Relaxed surfaces of SbMg2N3 (C2/m)

Miller indices refer to the conventional cell with roughly a = 5.4 Å, b = 9.3 Å, c = 5.4 Å, beta = 109.5°. A slab's termination, or an adsorbate's site, needn't be the most stable one. Unless it was free, the lattice is the bulk crystal's, which may come from another functional.

A (131) slab (20 Mg, 30 N and 10 Sb atoms), relaxed in r2SCAN:
60
Lattice="6.9724 0 0 2.8171 8.3614 0 0 0 23.2799" pbc="T T F"
N 2.604 3.916 7.119
Mg 5.953 0.353 7.234
Mg 1.63 1.665 7.202
N 6.548 2.475 7.193
N 5.148 5.167 7.248
Mg 5.926 7.306 7.216
N 3.832 7.894 7.151
N 3.792 1.131 7.288
Sb 4.585 3.125 7.3
Mg 7.317 4.485 7.258
Sb 3.179 5.961 7.293
N 8.077 6.538 7.309
Sb 3.813 1.032 9.422
Mg 6.634 2.418 9.409
N 4.507 3.055 9.382
Mg 2.442 3.82 9.438
N 3.098 5.948 9.393
Sb 8.017 6.61 9.439
N 6.026 7.352 9.407
Mg 3.839 7.999 9.428
N 5.804 0.286 9.474
N 1.779 1.68 9.489
N 7.328 4.601 9.516
Mg 5.217 5.226 9.486
N 3.763 1.093 11.562
Sb 1.726 1.737 11.639
N 6.716 2.488 11.612
Mg 4.531 3.129 11.64
Sb 7.337 4.52 11.641
Mg 3.17 5.909 11.622
N 8.029 6.527 11.566
Mg 5.94 7.309 11.64
Mg 5.893 0.348 11.658
N 2.347 3.769 11.668
N 5.299 5.164 11.718
N 3.851 8.092 11.714
Mg 3.846 1.031 13.794
N 1.735 1.656 13.764
Mg 6.621 2.437 13.842
N 7.284 4.577 13.791
N 3.258 5.971 13.806
Sb 3.862 8.008 13.841
N 5.965 0.309 13.887
N 4.555 3.203 13.898
Mg 2.428 3.839 13.871
Sb 5.25 5.225 13.858
Mg 8.04 6.619 13.852
N 5.854 7.267 13.873
Sb 5.883 0.296 15.987
N 3.915 1.09 16.032
Mg 1.745 1.773 16.022
Sb 4.478 3.132 15.98
N 5.271 5.126 15.992
Mg 3.11 5.904 16.046
N 3.803 8.081 15.971
N 2.514 3.782 16.087
Mg 7.433 4.593 16.078
N 8.047 6.725 16.128
Mg 5.954 7.313 16.064
N 6.458 2.341 16.161

A (10-1) slab (20 Mg, 30 N and 10 Sb atoms), relaxed in r2SCAN:
60
Lattice="6.2377 0 0 0 9.3324 0 0 0 23.3041" pbc="T T F"
N 4.898 0 7.11
N 1.508 3.034 7.163
Mg 0.037 4.666 7.229
Mg 3.026 4.666 7.186
N 1.508 6.299 7.163
N 1.509 0 7.282
Sb 0.071 1.59 7.306
Mg 3.098 1.566 7.256
N 4.709 3.027 7.314
N 4.709 6.305 7.314
Sb 0.071 7.743 7.306
Mg 3.098 7.766 7.256
N 6.211 1.613 9.391
Mg 1.563 3.144 9.435
Sb 4.68 3.109 9.436
N 3.206 4.666 9.382
Mg 1.563 6.189 9.435
Sb 4.68 6.223 9.436
N 6.211 7.719 9.391
Mg 1.589 0 9.467
Mg 4.705 0 9.458
N 3.169 1.614 9.525
N 6.14 4.666 9.494
N 3.169 7.718 9.525
N 1.676 0 11.618
N 4.655 3.042 11.565
N 4.655 6.29 11.565
N 4.6 0 11.686
Mg 0.019 1.528 11.652
Sb 3.138 1.561 11.652
N 1.621 3.042 11.739
Mg 0.019 4.666 11.652
Mg 3.138 4.666 11.652
N 1.621 6.29 11.739
Mg 0.019 7.805 11.652
Sb 3.138 7.772 11.652
Mg 1.571 0 13.846
Mg 4.687 0 13.837
N 3.107 1.614 13.779
N 0.136 4.666 13.81
N 3.107 7.718 13.779
N 0.065 1.613 13.913
Sb 1.597 3.109 13.868
Mg 4.713 3.144 13.869
N 3.07 4.666 13.922
Sb 1.597 6.223 13.868
Mg 4.713 6.189 13.869
N 0.065 7.719 13.913
N 4.767 0 16.022
Mg 3.178 1.566 16.048
Sb 6.205 1.59 15.998
N 1.567 3.027 15.99
N 1.567 6.305 15.99
Sb 6.205 7.743 15.998
Mg 3.178 7.766 16.048
N 4.768 3.034 16.141
Mg 0.001 4.666 16.076
Mg 3.25 4.666 16.118
N 4.768 6.299 16.141
N 1.378 0 16.194
